Relaxed crystal structures

GeRu3Te2 (P63/mmc), relaxed in r2SCAN:
{"group": "P6_3/mmc", "cell": {"a": 4.144, "c": 17.054}, "sites": [["Ru", "4e", 0, 0, 0.1711], ["Ru", "2c", "1/3", "2/3", 0.25], ["Ge", "2d", "1/3", "2/3", 0.75], ["Te", "4f", "1/3", "2/3", 0.0923]]}

V2Ru3Te (I4/mmm), relaxed in r2SCAN:
{"group": "I4/mmm", "cell": {"a": 4.178, "c": 24.651}, "sites": [["Ru", "4c", 0, 0.5, 0], ["Ru", "8g", 0, 0.5, 0.1167], ["V", "4e", 0, 0, 0.0637], ["V", "4e", 0, 0, 0.4368], ["Te", "4e", 0, 0, 0.1911]]}

Ta2Ru3Te (I4/mmm), relaxed in r2SCAN:
{"group": "I4/mmm", "cell": {"a": 4.414, "c": 24.54}, "sites": [["Ru", "4c", 0, 0.5, 0], ["Ru", "8g", 0, 0.5, 0.1224], ["Ta", "4e", 0, 0, 0.0674], ["Ta", "4e", 0, 0, 0.4326], ["Te", "4e", 0, 0, 0.1957]]}

Ti2Ru2PtTe (I4/mmm), relaxed in r2SCAN:
{"group": "I4/mmm", "cell": {"a": 4.346, "c": 24.387}, "sites": [["Pt", "4c", 0, 0.5, 0], ["Ru", "8g", 0, 0.5, 0.1215], ["Ti", "4e", 0, 0, 0.0675], ["Ti", "4e", 0, 0, 0.4305], ["Te", "4e", 0, 0, 0.1926]]}

Ti2Ru2PtTe (I-4m2), relaxed in r2SCAN:
{"group": "I-4m2", "cell": {"a": 4.28, "c": 24.416}, "sites": [["Ru", "4f", 0, 0.5, 0.001], ["Pt", "4f", 0, 0.5, 0.1259], ["Ru", "4f", 0, 0.5, 0.8774], ["Ti", "4e", 0, 0, 0.0631], ["Ti", "4e", 0, 0, 0.4358], ["Te", "4e", 0, 0, 0.1964]]}

V4CrRu6Te (I4/mmm), relaxed in r2SCAN:
{"group": "I4/mmm", "cell": {"a": 4.198, "c": 42.64}, "sites": [["V", "2a", 0, 0, 0], ["V", "2b", 0, 0, 0.5], ["Ru", "8g", 0, 0.5, 0.0351], ["V", "4e", 0, 0, 0.0715], ["V", "4e", 0, 0, 0.4282], ["Ru", "8g", 0, 0.5, 0.1045], ["V", "4e", 0, 0, 0.1437], ["Cr", "4e", 0, 0, 0.3567], ["Ru", "8g", 0, 0.5, 0.1738], ["Te", "4e", 0, 0, 0.2162]]}

V2RuOs2Te (I4/mmm), relaxed in r2SCANh:
{"group": "I4/mmm", "cell": {"a": 4.173, "c": 24.792}, "sites": [["Ru", "4c", 0, 0.5, 0], ["Os", "8g", 0, 0.5, 0.1164], ["V", "4e", 0, 0, 0.0627], ["V", "4e", 0, 0, 0.4373], ["Te", "4e", 0, 0, 0.1912]]}

V2Ru2OsTe (I-4m2), relaxed in r2SCAN:
{"group": "I-4m2", "cell": {"a": 4.178, "c": 24.768}, "sites": [["Ru", "4f", 0, 0.5, -0.0005], ["Os", "4f", 0, 0.5, 0.1165], ["Ru", "4f", 0, 0.5, 0.8829], ["V", "4e", 0, 0, 0.0629], ["V", "4e", 0, 0, 0.4369], ["Te", "4e", 0, 0, 0.1916]]}

V2Fe2RuTe (I4/mmm), relaxed in r2SCANh:
{"group": "I4/mmm", "cell": {"a": 4.278, "c": 23.533}, "sites": [["Ru", "4c", 0, 0.5, 0], ["Fe", "8g", 0, 0.5, 0.1197], ["V", "4e", 0, 0, 0.0642], ["V", "4e", 0, 0, 0.4349], ["Te", "4e", 0, 0, 0.1876]]}
